Relaxed point defects in MgCd4Te5 (I-4m2)

Each is one defect in a periodic cell, named by the atoms that it adds and removes. Nearby atoms may have rearranged, and its site needn't be the most stable one. Unless it was free, the lattice is the bulk crystal's, which may come from another functional.

Na in place of one Cd atom (Cd19Mg5NaTe25, charge +1), relaxed in r2SCAN+rVV10:
50
Lattice="9.2044 4.6022 0 4.6022 -9.2044 0 2.3011 2.3011 -16.2385" pbc="T T T"
Mg 11.559 2.283 -16.234
Te 11.569 -4.524 -14.764
Te 7.033 -0.012 -14.769
Te 11.564 4.668 -14.77
Te 6.89 -4.591 -14.633
Te 11.583 0.015 -14.597
Cd 9.266 4.132 -13.344
Cd 4.722 0.192 -13.221
Cd 9.266 -4.441 -13.132
Cd 9.239 0.019 -13.01
Cd 13.846 0.204 -12.924
Te 4.851 2.449 -11.648
Te 4.521 -2.007 -11.489
Te 9.253 -2.265 -11.362
Te 9.313 2.292 -11.316
Te 14.083 -1.679 -10.748
Cd 6.818 -2.261 -9.922
Cd 6.918 2.209 -9.83
Na 2.925 1.822 -9.692
Cd 11.609 2.298 -9.657
Cd 11.473 -2.19 -9.63
Te 6.261 -4.825 -8.736
Te 11.505 -4.65 -8.212
Te 6.785 -0.065 -8.155
Te 11.242 0.044 -8.01
Te 2.195 -0.201 -7.869
Cd 4.401 -4.636 -6.535
Cd 4.55 -0.151 -6.433
Cd 8.964 0.033 -6.403
Cd 9.076 4.508 -6.378
Cd 9.665 -4.67 -6.166
Te 4.581 -6.912 -4.888
Te 4.643 -2.43 -4.807
Te 9.119 -2.315 -4.837
Te 4.578 2.185 -4.822
Te 9.102 2.252 -4.719
Cd 11.489 -2.241 -3.269
Cd 6.852 -6.912 -3.225
Cd 2.297 -2.327 -3.234
Cd 6.874 -2.405 -3.106
Cd 6.827 2.243 -3.086
Te 11.517 -4.548 -1.638
Te 2.296 -0.017 -1.6
Te 11.528 -0.004 -1.571
Te 6.954 -4.692 -1.506
Te 6.926 -0.072 -1.516
Mg 4.583 -9.119 -0.063
Mg 4.619 -4.645 -0.016
Mg 9.296 -4.501 -0.027
Mg 4.586 0.014 -0.036

Na in place of one Cd atom (Cd39Mg10NaTe50, charge -1), relaxed in r2SCAN+rVV10:
100
Lattice="13.8066 -4.6022 0 -4.6022 -13.8066 0 2.3011 2.3011 -16.2385" pbc="T T T"
Mg 2.284 -11.533 -16.216
Mg 11.518 -11.473 -16.218
Mg 2.286 -6.872 -16.22
Mg 11.513 -6.893 -16.231
Mg 2.301 -2.297 -16.228
Mg 6.896 -2.303 -16.232
Mg 11.506 -2.292 -16.236
Mg 2.314 2.277 -16.215
Te 6.907 -13.803 -14.659
Te 11.5 -13.801 -14.666
Te 2.3 -9.201 -14.67
Te 6.898 -9.205 -14.667
Te 6.908 -4.607 -14.668
Te 11.504 -4.591 -14.663
Te 11.488 -9.175 -14.639
Te 2.317 -4.579 -14.636
Te 2.28 -0.017 -14.631
Te 6.919 -0.025 -14.636
Cd 4.613 -13.817 -13.003
Cd 9.211 -13.812 -13.015
Cd -0.002 -9.208 -13.03
Cd 4.592 -9.203 -13.026
Cd 9.19 -9.203 -13.011
Cd -0.001 -4.604 -13.023
Cd 4.615 -4.591 -13.009
Cd 9.205 -4.606 -13.021
Cd 13.794 -4.611 -12.998
Cd 4.6 0.001 -13.018
Te 9.209 -16.109 -11.372
Te -0.002 -11.504 -11.381
Te 4.6 -11.501 -11.389
Te 9.206 -11.507 -11.38
Te 0.001 -6.906 -11.387
Te 4.614 -6.901 -11.388
Te 9.192 -6.904 -11.379
Te 13.804 -6.915 -11.37
Te 4.609 -2.297 -11.371
Te 9.218 -2.316 -11.378
Cd 6.898 -11.494 -9.752
Cd 2.308 -6.893 -9.76
Cd -2.296 -11.506 -9.727
Cd 2.301 -11.505 -9.744
Cd 11.509 -11.513 -9.743
Cd 6.9 -6.901 -9.733
Cd 11.495 -6.919 -9.749
Cd 2.304 -2.296 -9.737
Cd 6.915 -2.31 -9.748
Cd 11.512 -2.304 -9.73
Te 2.316 -13.817 -8.133
Te 6.886 -13.79 -8.132
Te -2.301 -9.199 -8.105
Te 2.321 -9.189 -8.136
Te 6.908 -9.202 -8.103
Te 11.505 -9.212 -8.107
Te 2.295 -4.604 -8.11
Te 6.891 -4.603 -8.101
Te 11.481 -4.622 -8.128
Te 2.301 -0.005 -8.104
Cd 0.023 -13.784 -6.475
Cd 4.6 -13.806 -6.473
Cd 9.179 -13.827 -6.477
Cd 0.026 -9.227 -6.48
Cd 4.599 -9.214 -6.47
Cd 9.208 -9.208 -6.461
Cd -0.002 -4.603 -6.459
Cd 4.591 -4.601 -6.462
Cd 9.199 -4.595 -6.468
Cd 13.779 -4.586 -6.48
Te 9.134 -16.11 -4.895
Te 0.06 -11.504 -4.889
Te 4.639 -11.509 -4.835
Te 9.227 -11.509 -4.842
Te -0.012 -6.911 -4.847
Te 4.594 -6.911 -4.836
Te 9.203 -6.898 -4.835
Te 0.002 -2.297 -4.844
Te 4.572 -2.301 -4.844
Te 9.16 -2.299 -4.836
Cd 6.898 -16.102 -3.243
Na -2.312 -11.506 -3.165
Cd 2.3 -11.516 -3.24
Cd 6.935 -11.52 -3.202
Cd 11.511 -11.505 -3.159
Cd 2.282 -6.938 -3.203
Cd 6.899 -6.905 -3.203
Cd 11.516 -6.869 -3.201
Cd 2.289 -2.302 -3.159
Cd 6.864 -2.29 -3.201
Te 6.906 -13.815 -1.552
Te 2.3 -9.231 -1.551
Te 6.909 -9.209 -1.559
Te 11.507 -9.162 -1.557
Te 2.298 -4.645 -1.559
Te 6.897 -4.602 -1.558
Te -2.305 -13.899 -1.47
Te 2.295 -13.804 -1.548
Te -2.303 -9.113 -1.47
Te 11.505 -4.578 -1.548
Mg 4.602 -13.807 -0.001
Mg 4.601 -9.208 0
